Relaxed point defects in Sn3GeO8 (Immm)

Each is one defect in a periodic cell, named by the atoms that it adds and removes. Nearby atoms may have rearranged, and its site needn't be the most stable one. Unless it was free, the lattice is the bulk crystal's, which may come from another functional.

One interstitial O atom (Ge8O65Sn24), loosely relaxed in r2SCAN:
97
Lattice="6.2385 6.609 -6.627 6.2385 6.609 6.627 6.2385 -6.609 -6.627" pbc="T T T"
Sn 10.922 0.016 -9.957
O 9.373 1.326 -9.953
O 12.475 1.368 -9.965
O 11.041 3.317 -8.696
O 13.942 3.312 -8.695
O 7.971 0.002 -7.908
O 10.808 0.013 -7.882
Sn 6.334 0.044 -6.719
Sn 7.788 -3.275 -6.629
O 6.24 -1.951 -6.628
O 9.358 -1.939 -6.612
Ge 9.382 0.028 -6.621
Sn 12.438 0.003 -6.628
O 9.374 1.995 -6.645
O 12.485 2.01 -6.633
Sn 10.94 3.322 -6.624
Sn 14.054 3.301 -6.629
Sn 7.817 3.359 -6.637
O 6.246 4.641 -6.619
O 12.498 4.617 -6.619
O 15.619 4.634 -6.614
O 9.38 4.682 -6.606
Ge 9.355 6.637 -6.597
Sn 12.501 6.612 -6.595
O 7.944 0.048 -5.398
O 10.809 0.029 -5.375
O 7.899 6.634 -5.389
O 10.821 6.631 -5.353
O 14.163 6.62 -5.381
O 17.06 6.624 -5.395
O 5.114 0.556 -5.147
O 4.781 -3.274 -4.567
O 7.691 -3.277 -4.558
O 4.818 3.302 -4.558
O 7.696 3.294 -4.563
O 11.035 3.323 -4.556
O 13.941 3.31 -4.56
Sn 3.132 -3.28 -3.313
Ge 6.244 -3.285 -3.314
Sn 9.365 -3.281 -3.316
O 6.248 -1.323 -3.288
O 9.362 -1.28 -3.329
Sn 7.814 0.032 -3.319
Sn 10.923 0.021 -3.309
O 9.374 1.33 -3.297
O 12.494 1.356 -3.308
Sn 3.136 3.313 -3.327
Ge 6.251 3.316 -3.294
Sn 9.365 3.332 -3.308
Ge 12.49 3.315 -3.312
O 6.242 5.283 -3.329
O 9.361 5.335 -3.307
O 12.492 5.289 -3.3
O 15.613 5.314 -3.343
Sn 7.796 6.633 -3.35
Sn 10.924 6.635 -3.3
Sn 14.064 6.624 -3.335
O 9.359 7.933 -3.296
O 12.499 7.971 -3.302
O 3.139 -1.283 -3.155
Sn 4.707 0.027 -3.168
O 6.291 1.384 -3.097
O 4.774 3.332 -2.063
O 11.042 3.326 -2.075
O 13.949 3.322 -2.072
O 7.696 3.357 -2.077
O 11.025 9.942 -2.073
O 13.949 9.954 -2.082
O 10.817 0.003 -1.253
O 7.835 6.645 -1.294
O 1.674 0.044 -1.242
O 4.581 0.033 -1.166
O 7.923 -0.017 -1.232
O 10.819 6.645 -1.221
O 9.284 4.607 -0.181
Ge 9.248 6.597 -0.116
O 12.54 8.659 -0.146
Ge 9.374 0.006 -0.008
Sn 12.477 0.035 -0.023
O 3.11 1.982 0.022
O 6.223 1.999 0.012
O 9.365 1.959 -0.003
O 12.466 2.04 -0.001
Sn 4.671 3.319 0.005
Sn 7.774 3.278 -0.015
Sn 10.907 3.351 -0.01
O 6.226 4.609 -0.012
O 9.371 8.54 0.016
Sn 10.95 9.904 -0.001
O 10.396 6.045 1.219
O 7.838 6.595 1.217
O 4.795 3.313 2.072
O 7.707 3.339 2.059
Ge 6.251 3.328 3.318
O 6.244 5.284 3.312
Sn 7.82 6.613 3.295
O 9.38 7.914 3.285

One interstitial O atom (Ge8O65Sn24, charge +2), loosely relaxed in r2SCAN:
97
Lattice="6.2385 6.609 -6.627 6.2385 6.609 6.627 6.2385 -6.609 -6.627" pbc="T T T"
Sn 10.916 -0.036 -9.955
O 12.459 1.342 -9.968
O 9.37 -1.337 -9.94
Sn 9.354 3.248 -9.902
Ge 12.502 3.289 -9.894
O 11.026 3.29 -8.682
O 13.951 3.254 -8.677
O 7.969 -0.004 -7.915
O 10.807 -0.004 -7.878
O 6.229 -4.591 -6.608
Sn 7.784 -3.29 -6.608
O 9.358 -1.965 -6.627
Ge 9.381 -0.007 -6.622
Sn 12.438 -0.005 -6.62
O 6.227 1.991 -6.608
O 9.356 1.958 -6.626
O 12.471 1.997 -6.604
Sn 7.797 3.308 -6.602
Sn 10.919 3.307 -6.6
Sn 14.03 3.301 -6.617
O 12.481 4.608 -6.62
O 15.594 4.643 -6.642
O 9.355 4.657 -6.605
Ge 9.342 6.611 -6.556
Sn 12.516 6.606 -6.541
O 7.896 -0.012 -5.408
O 10.804 -0.009 -5.374
O 7.877 6.599 -5.391
O 14.183 6.585 -5.373
O 17.056 6.591 -5.4
O 10.815 6.595 -5.336
O 4.785 3.291 -4.569
O 7.689 3.299 -4.553
O 4.782 -3.304 -4.547
O 7.682 -3.279 -4.538
O 11.025 3.318 -4.546
O 13.947 3.277 -4.548
O 3.188 1.245 -3.358
Sn 7.789 6.607 -3.358
O 9.374 -1.314 -3.305
Sn 7.83 -0.01 -3.314
Sn 10.923 -0.007 -3.314
O 6.241 1.313 -3.348
O 9.369 1.301 -3.329
O 12.482 1.347 -3.329
Sn 3.132 3.275 -3.309
Ge 6.237 3.301 -3.322
Sn 9.354 3.307 -3.306
Ge 12.483 3.302 -3.312
O 6.237 5.247 -3.319
O 9.347 5.308 -3.287
O 12.489 5.255 -3.291
Sn 10.917 6.605 -3.321
Sn 14.061 6.575 -3.339
O 9.354 7.904 -3.32
O 12.505 7.943 -3.321
O 15.611 7.879 -3.336
Sn 9.371 9.905 -3.31
O 6.291 -1.36 -3.159
O 3.084 -1.324 -3.068
Sn 4.747 -0.005 -3.024
O 4.789 3.241 -2.067
O 7.675 3.27 -2.078
O 11.035 3.291 -2.076
O 13.941 3.28 -2.059
O 11.041 9.899 -2.073
O 13.932 9.886 -2.054
O 1.685 0.03 -1.253
O 10.814 0.017 -1.257
O 7.809 6.646 -1.312
O 10.821 6.642 -1.266
O 7.911 0.02 -1.227
O 4.583 0.03 -1.087
O 9.332 4.676 -0.166
Ge 9.242 6.628 -0.192
Sn 12.569 6.629 -0.139
Ge 9.372 -0.001 -0.014
Sn 12.47 0.009 -0.027
O 6.248 1.995 0.044
O 9.357 1.973 0.018
Sn 4.679 3.288 0.01
Sn 7.785 3.312 -0.012
Sn 10.904 3.311 -0.032
O 6.225 4.604 -0.017
O 12.447 4.647 0.016
O 9.354 8.554 -0.038
Sn 10.92 9.932 -0.013
O 12.486 11.22 -0.022
O 3.103 1.956 0.052
O 10.686 6.721 1.117
O 7.914 6.577 1.201
O 10.575 5.534 1.822
O 4.799 3.307 2.075
O 7.729 3.348 2.076
Ge 6.247 3.306 3.308
O 6.259 5.27 3.319
Sn 7.799 6.636 3.277

One interstitial O atom (Ge8O65Sn24, charge +1, atomic moments summing to 0.9 μB), loosely relaxed in r2SCAN:
97
Lattice="6.2385 6.609 -6.627 6.2385 6.609 6.627 6.2385 -6.609 -6.627" pbc="T T T"
Sn 10.921 0.019 -9.964
O 9.378 1.329 -9.959
O 12.47 1.374 -9.975
O 11.039 3.334 -8.695
O 13.943 3.312 -8.692
O 8.002 0.007 -7.928
O 10.809 0.014 -7.883
Sn 7.787 -3.266 -6.622
O 9.36 -1.937 -6.611
Ge 9.39 0.029 -6.619
Sn 12.428 0.005 -6.624
O 9.373 1.99 -6.639
O 12.483 2.012 -6.632
Sn 10.934 3.326 -6.619
Sn 14.048 3.307 -6.629
Sn 7.821 3.354 -6.629
O 6.25 4.636 -6.626
O 12.496 4.621 -6.609
O 15.615 4.636 -6.625
O 9.377 4.685 -6.592
Ge 9.346 6.638 -6.566
Sn 12.514 6.615 -6.539
O 7.922 0.043 -5.41
O 10.807 0.03 -5.374
O 7.886 6.637 -5.395
O 14.186 6.619 -5.376
O 17.065 6.625 -5.407
O 10.817 6.636 -5.327
O 5.029 0.375 -5.141
O 4.78 -3.251 -4.576
O 7.691 -3.271 -4.555
O 4.811 3.282 -4.565
O 7.699 3.31 -4.561
O 11.039 3.328 -4.554
O 13.949 3.303 -4.559
Sn 7.791 6.635 -3.374
Sn 3.135 -3.28 -3.315
Ge 6.246 -3.287 -3.312
Sn 9.367 -3.282 -3.313
O 6.251 -1.317 -3.269
O 9.369 -1.283 -3.333
Sn 7.825 0.025 -3.317
Sn 10.927 0.022 -3.315
O 3.171 1.301 -3.337
O 9.375 1.329 -3.309
O 12.501 1.357 -3.314
Sn 3.138 3.314 -3.319
Ge 6.252 3.329 -3.304
Sn 9.366 3.332 -3.312
Ge 12.494 3.315 -3.313
O 6.236 5.282 -3.339
O 9.357 5.338 -3.292
O 12.498 5.291 -3.29
O 15.62 5.312 -3.347
Sn 10.924 6.634 -3.296
Sn 14.073 6.623 -3.346
O 9.356 7.931 -3.277
O 12.504 7.967 -3.281
O 3.166 -1.265 -3.215
O 6.282 1.377 -3.171
Sn 4.733 0.037 -3.042
O 4.784 3.318 -2.064
O 7.695 3.34 -2.077
O 11.044 3.325 -2.077
O 13.95 3.325 -2.066
O 11.034 9.937 -2.069
O 13.954 9.957 -2.075
O 10.818 0.01 -1.264
O 7.792 6.647 -1.328
O 1.689 0.032 -1.248
O 7.912 -0.006 -1.228
O 10.818 6.638 -1.208
O 4.587 0.022 -1.097
O 9.299 4.63 -0.196
Ge 9.205 6.633 -0.204
Sn 12.608 6.657 -0.157
O 12.522 8.642 -0.079
Ge 9.378 0.01 -0.019
Sn 12.478 0.032 -0.041
O 3.108 1.983 0.029
O 6.227 1.999 0.015
O 9.362 1.966 -0.007
O 12.475 2.039 -0.004
Sn 4.673 3.317 0.01
Sn 7.775 3.288 -0.016
Sn 10.908 3.328 -0.022
O 6.227 4.614 -0.006
O 12.459 4.673 0.01
O 9.37 8.532 0
Sn 10.944 9.923 -0.006
O 10.296 6.056 1.242
O 7.866 6.603 1.194
O 4.799 3.31 2.077
O 7.713 3.339 2.059
Ge 6.256 3.333 3.315
O 6.257 5.291 3.304
Sn 7.831 6.626 3.292
